Relaxed structures from a DFT study of a regular O atom near the interface of amorphous HfO2 on amorphous InGaZn4O7

They can include metastable forms and reference structures, such as a clean host or a free molecule. Learned potentials proposed many of the starting structures, and made any amorphous part.

A reaction's end (Ga11HHf40In11O157Zn44, charge +1), relaxed in r2SCAN:
264
Lattice="11 0 0 0 11 0 0 0 26.5684" pbc="T T T"
O 4.375 8.663 0.185
O 2.98 6.497 0.639
O 10.975 7.139 0.556
In 1.454 2.525 0.874
O 6.781 8.985 0.916
O 9.717 9.506 0.876
Zn 7.349 7.123 1.131
Zn 0.157 10.796 1.06
O 6.185 5.565 1.316
Zn 5.915 1.818 1.438
O 5.173 0.006 1.544
O 1.298 4.498 1.479
Zn 2.854 8.374 1.48
O 1.862 9.979 1.488
In 7.995 10.523 1.603
O 10.851 1.577 2.038
Zn 4.428 6.018 1.964
Zn 3.324 0.067 2.172
Zn 10.181 7.931 2.187
O 7.793 1.448 2.343
O 2.624 1.865 2.49
Zn 5.542 9.14 2.513
O 5.389 3.269 2.569
O 8.904 4.131 2.68
Zn 6.928 4.379 2.697
Ga 9.297 2.367 2.795
O 8.435 7.265 2.79
O 4.243 7.801 2.882
Zn 1.471 5.181 3.232
O 3.453 5.424 3.609
O 7.052 9.953 3.584
Zn 0.987 1.841 3.732
In 3.737 3.223 3.743
O 0.116 6.515 3.654
O 10.268 9.18 3.912
O 4.001 10.575 4.015
In 9.053 5.713 4.126
Zn 5.8 0.248 4.371
O 1.719 3.531 4.446
O 9.964 1.879 4.529
Zn 8.218 8.689 4.456
O 7.099 4.883 4.625
Ga 3.632 7.046 4.601
O 2.2 8.351 4.577
Zn 10.149 10.942 4.726
Ga 0.411 7.961 4.77
O 5.036 2.064 5.027
O 1.281 0.297 5.096
Ga 2.748 10.028 5.174
Zn 6.375 3.362 5.469
O 8.287 7.198 5.675
O 5.061 7.377 5.712
Zn 1.054 4.686 5.925
O 10.059 4.959 5.868
Zn 9.57 3.069 6.115
Zn 6.539 6.143 6.094
O 8.905 10.392 6.112
O 2.387 6.085 6.272
O 6.019 10.85 6.377
Ga 1.194 1.347 6.647
O 0.102 7.936 6.577
O 7.775 2.419 6.738
Zn 5.387 8.99 6.717
Zn 4.68 1.304 6.762
Ga 7.698 0.502 6.936
O 0.468 2.99 6.932
O 5.362 4.497 6.879
O 3.31 9.491 6.888
In 9.484 6.569 7.325
O 2.863 1.129 7.409
Zn 10.206 9.56 7.369
Zn 3.719 5.285 7.473
Zn 1.997 7.65 7.545
O 0.128 0.281 7.713
O 7.652 5.508 7.961
O 6.37 8.336 8.322
In 6.6 3.635 8.405
O 5.24 2.008 8.505
Ga 2.672 10.45 8.467
Zn 0.658 3.882 8.719
O 10.713 5.576 8.738
O 7.713 0.265 8.752
O 3.506 6.881 8.839
O 9.421 8.38 8.755
O 2.621 4.133 8.889
O 1.486 9.064 8.851
Zn 3.327 2.342 9.211
Ga 0.252 0.918 9.446
Zn 4.645 8.349 9.392
Zn 5.754 0.527 9.611
In 6.749 6.447 9.576
O 4.208 10.235 9.599
O 2.054 0.758 9.842
O 10.682 2.591 9.801
In 7.726 9.335 9.786
O 5.36 4.889 10.032
In 10.969 8.927 10.313
Zn 8.259 1.338 10.43
O 7.372 3.107 10.398
In 3.302 5.498 10.442
O 10.127 10.863 10.391
Ga 10.29 5.91 10.468
O 6.062 7.989 10.815
O 8.434 6.12 10.871
O 4.076 2.078 11.054
O 0.532 7.102 11.117
O 6.893 10.961 11.095
Zn 5.576 3.342 11.348
O 8.934 8.865 11.501
In 3.345 10.951 11.528
Zn 8.407 4.266 11.62
O 10.41 4.543 11.725
Zn 10.749 2.618 11.753
O 1.606 9.767 11.94
O 2.284 4.59 12.072
O 3.724 6.864 12.106
Zn 2.076 7.926 12.204
Zn 9.441 10.618 12.243
O 9.073 1.582 12.285
Zn 2.716 2.661 12.365
Zn 8.313 7.375 12.536
Ga 5.199 7.914 12.493
O 4.712 9.684 12.638
O 1 1.81 12.946
Zn 6.385 10.742 12.941
Zn 0.563 5.422 13.069
O 5.138 3.977 13.16
O 6.544 7.035 13.412
O 3.673 0.883 13.465
O 8.159 4.098 13.54
Zn 3.49 5.103 13.607
Zn 1.077 10.826 13.685
O 6.537 1.572 13.782
Ga 8.257 2.267 13.849
O 1.417 7.067 13.811
Zn 6.462 5.091 13.943
O 9.529 6.663 13.901
O 10.228 9.928 13.866
Zn 10.774 8.088 14.343
O 7.155 9.556 14.312
O 2.918 3.186 14.384
Hf 4.775 2.175 14.632
O 10.889 4.269 14.647
Zn 4.079 10.205 14.638
Hf 1.09 2.67 14.941
O 4.519 8.177 14.879
O 2.18 9.669 14.91
O 9.326 1.475 15.14
Hf 9.239 5.273 15.354
Hf 8.774 10.281 15.358
O 3.209 5.736 15.45
Hf 2.566 7.667 15.478
Hf 6.518 7.888 15.528
O 0.99 0.83 15.565
O 7.186 5.861 15.618
O 4.787 0.66 16.016
O 5.054 3.704 16.003
O 8.192 3.675 16.146
O 8.477 8.324 16.144
O 0.639 7.861 16.187
O 7.58 0.387 16.569
O 10.281 9.963 16.604
O 1.755 3.283 16.788
Hf 1.315 10.3 16.88
Hf 3.329 4.529 17.093
O 5.851 9.078 17.082
Hf 8.781 2.004 17.157
O 9.779 6.018 17.162
O 2.848 8.801 17.247
Hf 6.579 4.441 17.3
O 5.515 6.595 17.279
Hf 10.119 8.026 17.502
Hf 5.863 0.033 17.681
H 6.256 6.643 17.934
O 10.204 3.481 18.023
O 1.938 0.733 18.08
O 7.225 2.703 18.248
O 2.949 6.191 18.201
O 10.155 1.002 18.289
O 4.84 4.161 18.45
Hf 4.304 7.993 18.36
Hf 0.876 2.314 18.532
O 7.577 5.599 18.621
O 0.307 9.453 18.681
O 8.756 8.658 18.936
O 4.65 9.916 18.998
O 7.458 0.187 19.066
O 2.288 3.806 19.195
Hf 9.453 5.044 19.154
O 5.102 1.483 19.256
O 0.372 6.958 19.342
Hf 9.374 10.595 19.584
O 5.727 7.505 19.853
Hf 1.859 5.694 20.02
Hf 4.171 3.236 20.109
Hf 7.174 1.933 20.31
O 8.605 3.585 20.326
O 2.928 7.645 20.353
Hf 7.69 7.826 20.416
Hf 1.08 8.78 20.375
O 0.599 2.019 20.536
Hf 4.341 0.006 20.601
O 2.389 10.334 20.575
O 10.909 4.702 20.682
O 8.965 1.109 20.85
O 8.947 6.397 20.852
O 5.9 3.42 21.092
O 3.581 5.041 21.131
O 10.883 10.359 21.075
O 3.301 1.694 21.202
O 8.379 9.546 21.331
O 6.147 0.545 21.492
Hf 9.959 2.738 21.586
Hf 4.714 7.434 21.676
Hf 1.554 0.72 21.846
O 4.694 9.484 21.937
O 10.911 8.023 22.079
O 1.432 6.052 22.208
O 6.695 8.045 22.244
Hf 10.233 5.915 22.385
O 5.715 5.904 22.631
O 7.883 2.574 22.665
Hf 6.538 10.106 22.837
Hf 6.556 4.101 22.946
Hf 9.877 9.922 22.887
O 10.825 1.192 22.957
O 1.776 3.386 23.022
O 1.63 9.752 23.014
Hf 3.022 4.795 23.122
O 10.307 3.987 23.172
O 3.529 7.307 23.312
O 8.277 5.556 23.378
Hf 1.489 7.743 23.502
O 4.637 3.522 23.623
O 8.274 10.954 23.581
O 2.333 1.053 23.787
O 8.781 8.363 23.856
Hf 7.107 7.097 24.14
O 5.724 0.593 24.251
Hf 0.567 2.528 24.488
O 10.93 6.743 24.468
O 5.968 8.883 24.565
Hf 7.765 1.567 24.7
O 2.445 5.756 24.835
O 10.799 9.679 24.754
Hf 4.046 1.946 24.865
O 7.204 3.649 24.948
Zn 9.16 4.212 24.875
Hf 1.841 10.479 25.017
O 9.553 2.152 25.104
O 5.579 6.138 25.255
O 2.168 8.464 25.288
Hf 3.921 7.242 25.469
O 2.414 2.943 25.636
O -0.001 4.148 25.724
Hf 9.839 8.118 25.668
O 3.657 0.082 25.774
O 8.198 6.972 25.929
O 0.805 0.916 26.057
Hf 5.543 10.225 26.112
O 7.293 0.423 26.339
Zn 5.926 4.436 26.266
O 5.168 2.617 26.353
Hf 1.115 5.667 26.416

A reaction's end (Ga11HHf40In11O157Zn44, charge +1), relaxed in HSE06:
264
Lattice="11 0 0 0 11 0 0 0 26.5684" pbc="T T T"
O 4.393 8.627 0.156
O 10.959 7.122 0.543
O 2.966 6.478 0.645
In 1.474 2.518 0.862
O 6.781 8.97 0.919
O 9.716 9.5 0.878
Zn 7.352 7.103 1.115
Zn 0.161 10.794 1.055
O 6.174 5.553 1.312
Zn 5.915 1.801 1.429
O 1.877 9.979 1.449
O 1.294 4.481 1.465
Zn 2.867 8.373 1.458
O 5.171 10.987 1.526
In 7.99 10.509 1.584
O 10.868 1.584 2.023
Zn 4.428 6.022 1.979
Zn 3.324 0.072 2.171
Zn 10.177 7.914 2.188
O 7.821 1.431 2.296
O 2.628 1.872 2.479
Zn 5.543 9.143 2.513
O 5.388 3.245 2.571
O 8.895 4.119 2.689
Zn 6.915 4.371 2.704
Ga 9.306 2.36 2.773
O 8.438 7.239 2.785
O 4.233 7.808 2.878
Zn 1.476 5.173 3.217
O 3.457 5.424 3.617
O 7.053 9.952 3.576
Zn 0.989 1.849 3.728
In 3.741 3.217 3.739
O 0.116 6.504 3.66
O 10.267 9.168 3.92
O 3.985 10.575 4.016
In 9.045 5.697 4.129
Zn 5.782 0.226 4.395
O 1.732 3.533 4.437
Zn 8.22 8.664 4.426
O 9.966 1.876 4.505
O 7.091 4.878 4.624
Ga 3.627 7.051 4.603
O 2.19 8.347 4.592
Zn 10.144 10.939 4.73
Ga 0.403 7.945 4.779
O 5.022 2.078 5.034
O 1.28 0.304 5.099
Ga 2.737 10.027 5.178
Zn 6.371 3.367 5.499
O 8.282 7.185 5.671
O 5.053 7.39 5.705
Zn 1.049 4.679 5.92
O 10.047 4.955 5.862
Zn 9.57 3.058 6.103
Zn 6.525 6.145 6.085
O 8.902 10.419 6.117
O 2.378 6.081 6.282
O 6.012 10.856 6.385
O 0.081 7.926 6.579
Ga 1.193 1.341 6.656
O 7.772 2.422 6.744
Zn 4.674 1.317 6.77
Zn 5.363 8.987 6.755
Ga 7.687 0.511 6.945
O 0.467 2.983 6.929
O 5.362 4.511 6.898
O 3.299 9.503 6.889
In 9.463 6.559 7.323
O 2.858 1.127 7.411
Zn 10.183 9.559 7.36
Zn 3.709 5.295 7.495
Zn 1.987 7.646 7.559
O 0.134 0.274 7.719
O 7.634 5.524 7.995
In 6.584 3.659 8.426
O 6.343 8.342 8.363
O 5.242 2.025 8.51
Ga 2.663 10.452 8.474
Zn 0.642 3.883 8.725
O 10.675 5.567 8.738
O 9.391 8.384 8.746
O 7.7 0.259 8.752
O 2.609 4.14 8.91
O 3.496 6.885 8.86
O 1.476 9.07 8.855
Zn 3.322 2.347 9.215
Ga 0.253 0.911 9.449
Zn 4.631 8.349 9.462
Zn 5.744 0.524 9.604
In 6.738 6.455 9.611
O 4.194 10.245 9.603
O 2.051 0.765 9.837
O 10.69 2.58 9.812
In 7.703 9.339 9.794
O 5.352 4.896 10.041
In 10.928 8.927 10.275
Zn 8.248 1.349 10.428
O 7.362 3.119 10.404
O 10.126 10.86 10.388
In 3.305 5.502 10.453
Ga 10.266 5.918 10.465
O 8.421 6.115 10.887
O 6.057 7.979 10.858
O 4.064 2.081 11.057
O 0.499 7.126 11.084
O 6.9 10.972 11.088
Zn 5.562 3.341 11.358
O 8.92 8.861 11.483
In 3.331 10.973 11.532
Zn 8.418 4.263 11.63
O 10.415 4.553 11.716
Zn 10.749 2.621 11.764
O 1.6 9.811 11.948
O 2.292 4.606 12.082
O 3.696 6.91 12.064
Zn 2.045 7.957 12.154
Zn 9.418 10.611 12.23
O 9.069 1.591 12.287
Zn 2.727 2.672 12.389
Zn 8.288 7.387 12.545
Ga 5.157 7.94 12.551
O 4.704 9.725 12.596
Zn 6.368 10.763 12.933
O 1.004 1.839 12.973
Zn 0.555 5.443 13.066
O 5.137 3.994 13.171
O 6.521 7.028 13.425
O 3.696 0.913 13.473
O 8.177 4.094 13.557
Zn 3.483 5.092 13.623
Zn 1.041 10.859 13.686
O 6.527 1.595 13.784
Ga 8.25 2.263 13.847
O 1.376 7.126 13.771
Zn 6.489 5.084 13.935
O 9.517 6.668 13.909
O 10.191 9.963 13.873
Zn 10.733 8.119 14.33
O 7.152 9.569 14.286
O 2.94 3.189 14.398
Zn 4.061 10.237 14.618
Hf 4.785 2.196 14.667
O 10.912 4.286 14.654
O 4.483 8.19 14.743
O 2.154 9.724 14.919
Hf 1.115 2.698 14.966
O 9.269 1.499 15.173
Hf 9.261 5.27 15.366
O 3.086 5.749 15.435
Hf 2.541 7.701 15.408
Hf 8.725 10.305 15.361
Hf 6.48 7.83 15.526
O 0.95 0.873 15.598
O 7.235 5.869 15.606
O 4.771 0.675 16.037
O 5.06 3.74 16.033
O 8.441 8.341 16.139
O 8.19 3.736 16.212
O 0.625 7.891 16.174
O 7.53 0.424 16.564
O 10.25 9.978 16.596
O 1.791 3.323 16.802
Hf 1.291 10.308 16.867
O 5.367 6.564 17.041
O 5.808 9.098 16.984
Hf 3.359 4.612 17.108
Hf 8.726 2.043 17.2
O 9.745 6.035 17.195
O 2.88 8.782 17.201
Hf 6.556 4.627 17.302
Hf 10.086 8.052 17.467
Hf 5.861 0.036 17.676
O 1.944 0.724 18.074
O 10.208 3.498 18.066
Hf 4.405 7.936 18.156
O 10.167 1.029 18.262
O 7.224 2.808 18.302
O 2.968 6.218 18.29
Hf 0.899 2.322 18.507
O 4.861 4.237 18.488
O 0.3 9.445 18.662
O 7.541 5.676 18.76
O 8.754 8.701 18.924
O 7.512 0.262 19.025
O 4.853 9.757 19.075
O 5.076 1.436 19.205
O 2.309 3.803 19.2
Hf 9.449 5.041 19.189
H 6.172 6.365 19.414
O 0.402 6.958 19.385
Hf 9.417 10.631 19.56
O 5.766 7.202 19.799
Hf 4.172 3.214 20.089
Hf 1.869 5.689 20.059
Hf 7.198 1.956 20.31
O 8.61 3.617 20.393
Hf 7.782 7.848 20.433
Hf 1.085 8.763 20.367
O 0.628 2.005 20.52
O 2.868 7.591 20.543
O 2.415 10.312 20.554
Hf 4.362 10.958 20.57
O 10.91 4.693 20.693
O 8.994 1.132 20.835
O 9.014 6.445 20.88
O 5.889 3.4 21.092
O 10.91 10.354 21.064
O 3.335 1.657 21.191
O 3.567 4.973 21.176
O 8.436 9.551 21.323
O 6.16 0.512 21.445
Hf 10.01 2.735 21.575
Hf 4.671 7.432 21.721
Hf 1.586 0.707 21.836
O 4.688 9.465 21.95
O 10.953 8.013 22.083
O 6.688 8.068 22.173
O 1.419 5.983 22.274
Hf 10.248 5.898 22.432
O 5.757 5.921 22.617
O 7.848 2.542 22.673
Hf 6.557 10.113 22.823
O 10.844 1.164 22.945
Hf 6.552 4.09 22.943
Hf 9.916 9.917 22.882
O 1.746 3.296 22.99
O 1.64 9.739 23.017
Hf 2.972 4.713 23.136
O 10.305 3.963 23.178
O 3.56 7.269 23.347
O 8.288 5.541 23.377
Hf 1.513 7.724 23.489
O 4.636 3.512 23.627
O 8.292 10.93 23.574
O 2.354 1.015 23.788
O 8.811 8.337 23.822
Hf 7.122 7.098 24.112
O 5.741 0.584 24.225
Hf 0.56 2.48 24.497
O 10.944 6.736 24.465
O 6.021 8.887 24.534
Hf 7.764 1.548 24.679
O 2.447 5.716 24.846
O 10.814 9.666 24.757
Hf 4.06 1.916 24.857
O 7.21 3.632 24.941
Zn 9.161 4.175 24.876
Hf 1.862 10.452 25.017
O 9.554 2.124 25.099
O 5.598 6.133 25.238
O 2.183 8.433 25.274
Hf 3.917 7.183 25.485
O 2.421 2.919 25.617
O 0.006 4.122 25.718
Hf 9.844 8.112 25.657
O 3.683 0.055 25.754
O 8.197 6.982 25.907
O 0.824 0.902 26.048
Hf 5.56 10.194 26.102
O 7.294 0.391 26.315
O 5.174 2.599 26.341
Zn 5.931 4.423 26.254
Hf 1.102 5.648 26.409
